Relaxed structures from a DFT study of gaseous InMe2(OiPr); name: isopropoxodimethylindium

They can include metastable forms and fragments. An ion may have rearranged or come apart. Learned potentials proposed many of the starting structures.

The neutral form of InMe2(OiPr) (5 C, 13 H, 1 In and 1 O atoms, singlet), relaxed in ωB97X-D3(BJ):
20
pbc="F F F"
In -0.653 -1.033 1.032
C -2.054 0.495 1.543
H -2.475 0.345 2.547
H -1.568 1.481 1.499
H -2.885 0.492 0.82
C -0.387 -3.099 1.462
H 0.526 -3.455 0.966
H -1.244 -3.689 1.102
H -0.295 -3.265 2.546
C -0.171 1.084 -1.761
C 0.867 0.922 -0.65
C 2.277 1.224 -1.152
O 0.845 -0.392 -0.132
H 0.031 0.363 -2.57
H -1.188 0.893 -1.376
H -0.16 2.101 -2.186
H 0.626 1.658 0.148
H 2.545 0.523 -1.959
H 3.006 1.1 -0.337
H 2.355 2.253 -1.54

The cation of InMe2(OiPr) (5 C, 13 H, 1 In and 1 O atoms, charge +1, doublet), relaxed in ωB97X-D3(BJ):
20
pbc="F F F"
In -0.858 -1.081 1.227
C 0.074 -2.938 0.992
H -0.58 -3.748 1.34
H 0.317 -3.099 -0.069
H 1.006 -2.945 1.575
C -2.221 0.44 1.676
H -2.586 0.896 0.744
H -1.716 1.21 2.278
H -3.076 0.039 2.238
C 1.556 2.113 -0.81
C 1.112 0.644 -0.745
C -0.014 0.259 -1.696
O 0.878 0.264 0.562
H 0.705 2.767 -0.567
H 2.374 2.305 -0.102
H 1.899 2.344 -1.828
H 2.032 0.037 -0.971
H -0.925 0.835 -1.463
H -0.233 -0.822 -1.643
H 0.258 0.48 -2.738

The anion of InMe2(OiPr) (5 C, 13 H, 1 In and 1 O atoms, charge -1, doublet), relaxed in ωB97X-D3(BJ):
20
pbc="F F F"
In -1.678 0.032 0.746
C -2.148 -1.785 1.914
H -1.225 -2.153 2.398
H -2.899 -1.584 2.698
H -2.535 -2.582 1.258
C -0.581 1.58 1.905
H -0.119 2.327 1.237
H -1.26 2.11 2.596
H 0.219 1.103 2.501
C 1.94 0.289 -0.602
C 0.568 0.218 -1.291
C 0.724 -0.172 -2.768
O -0.267 -0.684 -0.644
H 2.412 -0.709 -0.614
H 2.619 1.009 -1.097
H 1.815 0.593 0.449
H 0.148 1.254 -1.275
H -0.265 -0.193 -3.253
H 1.374 0.532 -3.319
H 1.158 -1.185 -2.839
